Relaxed surfaces of AlRuO4 (I41md)

Miller indices refer to the conventional cell with roughly a = 6.3 Å, c = 5.8 Å. A slab's termination, or an adsorbate's site, needn't be the most stable one. Unless it was free, the lattice is the bulk crystal's, which may come from another functional.

A (100) slab (6 Al, 24 O and 6 Ru atoms, net moment 1.9 μB), relaxed in RPBE:
36
Lattice="5.9227 0 0 0 6.4296 0 0 0 23.4063" pbc="T T F"
O 2.923 3.215 7.206
O 5.89 3.215 7.281
O 4.455 1.202 8.307
Ru 4.373 3.215 8.273
O 4.455 5.228 8.307
O 1.4 1.245 8.355
O 1.4 5.184 8.355
Al 1.474 3.215 8.511
Al 0.009 0 8.639
Ru 2.908 0 8.602
O 2.929 3.215 9.728
O 5.914 3.215 9.78
O 2.992 0 10.449
O 5.867 0 10.438
Ru 1.456 0 11.703
Al 4.52 0 11.703
O 1.486 1.949 11.703
O 4.373 1.929 11.703
Al 2.985 3.215 11.703
Ru 5.857 3.215 11.703
O 1.486 4.48 11.703
O 4.373 4.5 11.703
O 2.992 0 12.957
O 5.867 0 12.968
O 5.914 3.215 13.626
O 2.929 3.215 13.678
Al 0.009 0 14.767
Ru 2.908 0 14.804
Al 1.474 3.215 14.895
O 1.4 1.245 15.051
O 4.455 1.202 15.099
Ru 4.373 3.215 15.134
O 1.4 5.184 15.051
O 4.455 5.228 15.099
O 5.89 3.215 16.125
O 2.923 3.215 16.2

A (100) slab with H added as an adsorbate (6 Al, 1 H, 24 O and 6 Ru atoms, net moment 2.6 μB), relaxed in RPBE with the first 22 atoms held:
37
Lattice="5.9227 0 0 0 6.4296 0 0 0 23.4063" pbc="T T F"
O 2.923 3.215 5.956
O 5.889 3.215 6.031
Ru 4.373 3.215 7.023
O 1.4 1.245 7.105
O 4.455 1.202 7.057
O 1.4 5.184 7.105
O 4.455 5.228 7.057
Al 1.474 3.215 7.261
Al 0.009 0 7.389
Ru 2.908 0 7.352
O 2.929 3.215 8.479
O 5.914 3.215 8.53
O 2.992 0 9.199
O 5.867 0 9.188
Ru 1.456 0 10.453
Al 4.52 0 10.453
O 1.486 1.949 10.453
O 4.373 1.929 10.453
Al 2.985 3.215 10.453
Ru 5.857 3.215 10.453
O 1.486 4.48 10.453
O 4.373 4.5 10.453
O 2.993 6.425 11.717
O 5.866 6.426 11.712
O 2.892 3.23 12.44
O 5.899 3.221 12.433
Al 0.005 0.014 13.5
Ru 2.898 0.011 13.564
Al 1.443 3.219 13.715
O 4.453 1.226 13.813
O 1.387 1.258 13.805
Ru 4.31 3.222 13.772
O 1.382 5.193 13.847
O 4.462 5.229 13.861
O 0.019 3.178 15.036
O 2.926 3.225 14.966
H 0.016 3.929 15.65

A (100) slab with H added as an adsorbate (6 Al, 1 H, 24 O and 6 Ru atoms, net moment 2.7 μB), relaxed in RPBE with the first 22 atoms held:
37
Lattice="5.9227 0 0 0 6.4296 0 0 0 23.4063" pbc="T T F"
O 2.923 3.215 5.956
O 5.889 3.215 6.031
Ru 4.373 3.215 7.023
O 1.4 1.245 7.105
O 4.455 1.202 7.057
O 1.4 5.184 7.105
O 4.455 5.228 7.057
Al 1.474 3.215 7.261
Al 0.009 0 7.389
Ru 2.908 0 7.352
O 2.929 3.215 8.479
O 5.914 3.215 8.53
O 2.992 0 9.199
O 5.867 0 9.188
Ru 1.456 0 10.453
Al 4.52 0 10.453
O 1.486 1.949 10.453
O 4.373 1.929 10.453
Al 2.985 3.215 10.453
Ru 5.857 3.215 10.453
O 1.486 4.48 10.453
O 4.373 4.5 10.453
O 2.994 0 11.709
O 5.866 0 11.713
O 2.892 3.215 12.445
O 5.9 3.215 12.448
Al 0.004 0 13.501
Ru 2.897 0 13.553
Al 1.451 3.215 13.726
O 1.391 1.245 13.821
O 4.449 1.211 13.828
Ru 4.305 3.215 13.767
O 1.391 5.185 13.821
O 4.449 5.218 13.828
O 0.018 3.215 14.99
O 2.928 3.215 14.981
H 5.898 3.215 15.954
